Relaxed structures from a DFT study of these cases:
- atomic H on the Rh(100) surface; 1.7 H atoms/nm²
- subsurface interstitial H under the Rh(100) surface; 1.7 H atoms/nm²
- inward diffusion of H at the Rh(100) surface; 1.7 H atoms/nm²
- outward diffusion of H at the Rh(100) surface; 1.7 H atoms/nm²
- the transition state for diffusion of H into the Rh(100) surface; 1.7 H atoms/nm²

They can include metastable forms, forms that only their symmetry keeps from distorting, and reference structures, such as a clean host or a free molecule. Many lattices were held, and may come from another functional. Learned potentials proposed many of the starting structures, and made any amorphous part.

A slab (1 H and 48 Rh atoms), relaxed in rev-vdW-DF2 with the first 16 atoms held:
49
Lattice="7.6136 0 0 0 7.6136 0 0 0 23" pbc="T T F"
Rh 1.903 0 5.5
Rh 5.71 0 5.5
Rh 0 1.903 5.5
Rh 3.807 1.903 5.5
Rh 1.903 3.807 5.5
Rh 5.71 3.807 5.5
Rh 0 5.71 5.5
Rh 3.807 5.71 5.5
Rh 0 0 7.403
Rh 3.807 0 7.403
Rh 1.903 1.903 7.403
Rh 5.71 1.903 7.403
Rh 0 3.807 7.403
Rh 3.807 3.807 7.403
Rh 1.903 5.71 7.403
Rh 5.71 5.71 7.403
Rh 1.904 -0.001 9.295
Rh 5.709 -0.001 9.295
Rh 0 1.903 9.294
Rh 3.807 1.903 9.294
Rh 1.904 3.808 9.295
Rh 5.709 3.808 9.295
Rh 0 5.71 9.294
Rh 3.807 5.71 9.296
Rh 0 0.001 11.215
Rh 3.807 0.002 11.215
Rh 1.902 1.904 11.215
Rh 5.711 1.904 11.215
Rh 0 3.806 11.215
Rh 3.807 3.805 11.216
Rh 1.902 5.71 11.215
Rh 5.712 5.71 11.215
Rh 0 1.903 13.096
Rh 3.807 1.903 13.13
Rh 1.907 3.81 13.118
Rh 5.707 3.81 13.119
Rh 0 5.71 13.13
Rh 3.807 5.71 13.12
Rh 1.907 7.611 13.118
Rh 5.707 7.611 13.118
Rh 3.807 3.81 14.948
Rh 1.907 5.71 14.948
Rh 5.707 5.71 14.948
Rh 3.807 7.61 14.948
Rh 0 0.001 14.959
Rh 1.902 1.903 14.959
Rh 5.712 1.903 14.959
Rh 0 3.805 14.959
H 7.609 1.911 15.618

A slab (1 H and 48 Rh atoms), relaxed in rev-vdW-DF2 with the first 16 atoms held:
49
Lattice="7.6136 0 0 0 7.6136 0 0 0 23" pbc="T T F"
Rh 1.903 0 5.5
Rh 5.71 0 5.5
Rh 0 1.903 5.5
Rh 3.807 1.903 5.5
Rh 1.903 3.807 5.5
Rh 5.71 3.807 5.5
Rh 0 5.71 5.5
Rh 3.807 5.71 5.5
Rh 0 0 7.403
Rh 3.807 0 7.403
Rh 1.903 1.903 7.403
Rh 5.71 1.903 7.403
Rh 0 3.807 7.403
Rh 3.807 3.807 7.403
Rh 1.903 5.71 7.403
Rh 5.71 5.71 7.403
Rh 1.903 -0.001 9.296
Rh 5.709 0.001 9.298
Rh 0 1.903 9.296
Rh 3.806 1.904 9.297
Rh 1.905 3.805 9.296
Rh 5.711 3.807 9.296
Rh 0.002 5.708 9.298
Rh 3.807 5.71 9.296
Rh 0 0 11.223
Rh 1.901 1.901 11.215
Rh 5.712 1.898 11.215
Rh 3.809 3.809 11.215
Rh 7.612 3.812 11.215
Rh 1.898 5.712 11.215
Rh 5.71 5.71 11.223
Rh 3.812 7.612 11.215
Rh 1.908 0 13.124
Rh 5.709 0.001 13.126
Rh -0.001 1.908 13.124
Rh 3.805 1.905 13.119
Rh 1.905 3.805 13.119
Rh 5.71 3.802 13.124
Rh 0.001 5.709 13.126
Rh 3.802 5.711 13.124
Rh 0.003 0.003 14.974
Rh 3.795 0.007 14.952
Rh 1.906 1.906 14.95
Rh 5.703 1.915 14.952
Rh 0.007 3.795 14.952
Rh 3.804 3.805 14.95
Rh 1.915 5.703 14.952
Rh 5.707 5.707 14.974
H 6.666 6.657 16.114

A slab (1 H and 48 Rh atoms), relaxed in rev-vdW-DF2 with the first 16 atoms held:
49
Lattice="7.6136 0 0 0 7.6136 0 0 0 23" pbc="T T F"
Rh 1.903 0 5.5
Rh 5.71 0 5.5
Rh 0 1.903 5.5
Rh 3.807 1.903 5.5
Rh 1.903 3.807 5.5
Rh 5.71 3.807 5.5
Rh 0 5.71 5.5
Rh 3.807 5.71 5.5
Rh 0 0 7.403
Rh 3.807 0 7.403
Rh 1.903 1.903 7.403
Rh 5.71 1.903 7.403
Rh 0 3.807 7.403
Rh 3.807 3.807 7.403
Rh 1.903 5.71 7.403
Rh 5.71 5.71 7.403
Rh 1.902 0.001 9.295
Rh 5.71 0 9.294
Rh 0 1.904 9.294
Rh 3.805 1.905 9.296
Rh 1.903 3.807 9.294
Rh 5.712 3.806 9.296
Rh 0.001 5.709 9.296
Rh 3.807 5.711 9.294
Rh 1.905 1.902 11.216
Rh 5.707 1.904 11.215
Rh 3.81 3.806 11.215
Rh 7.612 3.808 11.216
Rh 1.902 5.713 11.216
Rh 5.709 5.711 11.218
Rh 0.001 7.611 11.215
Rh 3.808 7.613 11.218
Rh 1.903 0.001 13.121
Rh 5.733 0.023 13.112
Rh 3.805 1.904 13.121
Rh 7.611 1.901 13.108
Rh 1.905 3.809 13.109
Rh 5.712 3.807 13.121
Rh 0 5.708 13.121
Rh 3.784 5.688 13.113
H 4.762 6.662 14.314
Rh 1.869 1.937 14.949
Rh 0.034 3.772 14.949
Rh 0.009 0.006 14.954
Rh 5.716 1.913 14.954
Rh 3.801 3.798 14.954
Rh 1.894 5.705 14.954
Rh 3.679 0.13 15.08
Rh 5.841 5.579 15.082

A slab (1 H and 48 Rh atoms), relaxed in rev-vdW-DF2 with the first 16 atoms held:
49
Lattice="7.6136 0 0 0 7.6136 0 0 0 23" pbc="T T F"
Rh 1.903 0 5.5
Rh 5.71 0 5.5
Rh 0 1.903 5.5
Rh 3.807 1.903 5.5
Rh 1.903 3.807 5.5
Rh 5.71 3.807 5.5
Rh 0 5.71 5.5
Rh 3.807 5.71 5.5
Rh 0 0 7.403
Rh 3.807 0 7.403
Rh 1.903 1.903 7.403
Rh 5.71 1.903 7.403
Rh 0 3.807 7.403
Rh 3.807 3.807 7.403
Rh 1.903 5.71 7.403
Rh 5.71 5.71 7.403
Rh 1.904 0 9.263
Rh 5.71 0 9.295
Rh 3.813 1.91 9.294
Rh 7.607 1.91 9.294
Rh 1.903 3.807 9.295
Rh 5.71 3.807 9.3
Rh 3.813 5.704 9.294
Rh 7.607 5.704 9.294
Rh 3.844 0 11.229
Rh 7.577 0 11.229
Rh 1.904 1.94 11.229
Rh 5.71 1.908 11.229
Rh 3.812 3.807 11.229
Rh 7.609 3.807 11.229
Rh 1.904 5.673 11.229
Rh 5.71 5.705 11.229
H 1.901 7.613 11.194
Rh 5.71 0 13.143
Rh 3.812 1.909 13.147
Rh 7.608 1.909 13.147
Rh 1.904 3.807 13.143
Rh 5.71 3.807 13.139
Rh 3.812 5.705 13.147
Rh 7.608 5.705 13.147
Rh 1.904 0 13.179
Rh 3.813 0 14.975
Rh 7.608 0 14.975
Rh 1.904 1.909 14.975
Rh 5.71 1.903 14.972
Rh 0 3.807 14.972
Rh 3.807 3.807 14.972
Rh 1.904 5.705 14.975
Rh 5.71 5.71 14.972

A slab (1 H and 48 Rh atoms), relaxed in rev-vdW-DF2 with the first 16 atoms held:
49
Lattice="7.6136 0 0 0 7.6136 0 0 0 23" pbc="T T F"
Rh 1.903 0 5.5
Rh 5.71 0 5.5
Rh 0 1.903 5.5
Rh 3.807 1.903 5.5
Rh 1.903 3.807 5.5
Rh 5.71 3.807 5.5
Rh 0 5.71 5.5
Rh 3.807 5.71 5.5
Rh 0 0 7.403
Rh 3.807 0 7.403
Rh 1.903 1.903 7.403
Rh 5.71 1.903 7.403
Rh 0 3.807 7.403
Rh 3.807 3.807 7.403
Rh 1.903 5.71 7.403
Rh 5.71 5.71 7.403
Rh 1.895 -0.001 9.291
Rh 0.009 1.904 9.291
Rh 3.804 1.906 9.297
Rh 1.905 3.806 9.298
Rh 5.711 3.815 9.291
Rh 3.806 5.702 9.291
Rh 7.612 5.712 9.298
Rh 5.713 7.611 9.297
Rh 1.898 1.908 11.227
Rh 5.766 1.959 11.175
Rh 0.01 3.817 11.232
Rh 3.802 3.812 11.227
Rh 1.893 5.7 11.232
Rh 5.715 5.705 11.227
Rh 0.005 7.609 11.227
Rh 3.751 7.558 11.175
H 4.759 0.951 12.171
Rh 1.901 0 13.144
Rh 0.002 1.903 13.144
Rh 1.895 3.815 13.146
Rh 5.71 3.809 13.144
Rh 0.009 5.701 13.146
Rh 3.807 5.708 13.144
Rh 3.757 1.954 13.208
Rh 5.761 7.563 13.208
Rh 1.883 1.905 14.994
Rh 5.719 1.912 14.986
Rh 3.806 3.827 14.994
Rh 7.61 3.803 14.979
Rh 1.907 5.713 14.979
Rh 5.712 5.69 14.994
Rh 0.021 7.612 14.994
Rh 3.798 7.605 14.986

A slab (1 H and 48 Rh atoms), relaxed in rev-vdW-DF2 with the first 16 atoms held:
49
Lattice="7.6136 0 0 0 7.6136 0 0 0 23" pbc="T T F"
Rh 1.903 0 5.5
Rh 5.71 0 5.5
Rh 0 1.903 5.5
Rh 3.807 1.903 5.5
Rh 1.903 3.807 5.5
Rh 5.71 3.807 5.5
Rh 0 5.71 5.5
Rh 3.807 5.71 5.5
Rh 0 0 7.403
Rh 3.807 0 7.403
Rh 1.903 1.903 7.403
Rh 5.71 1.903 7.403
Rh 0 3.807 7.403
Rh 3.807 3.807 7.403
Rh 1.903 5.71 7.403
Rh 5.71 5.71 7.403
Rh 1.904 0 9.294
Rh 5.71 0 9.294
Rh 0 1.902 9.296
Rh 3.807 1.903 9.294
Rh 1.904 3.807 9.296
Rh 5.709 3.807 9.296
Rh 0 5.712 9.296
Rh 3.807 5.71 9.294
Rh 0 0 11.215
Rh 3.807 0 11.22
Rh 1.909 1.898 11.214
Rh 5.705 1.898 11.214
Rh 0.001 3.806 11.198
Rh 3.807 3.807 11.215
Rh 1.909 5.715 11.214
Rh 5.705 5.715 11.214
Rh 1.908 -0.001 13.129
Rh 5.705 0 13.129
Rh 0 1.863 13.13
Rh 3.807 1.899 13.129
Rh 1.944 3.807 13.13
Rh 5.672 3.807 13.13
Rh 0 5.748 13.13
Rh 3.807 5.716 13.129
H 0.004 3.803 13.257
Rh 3.807 0 14.959
Rh 1.913 1.893 14.97
Rh 5.701 1.893 14.97
Rh 0.001 3.807 15.038
Rh 3.807 3.807 14.967
Rh 1.914 5.719 14.97
Rh 5.699 5.721 14.97
Rh 0 7.613 14.967
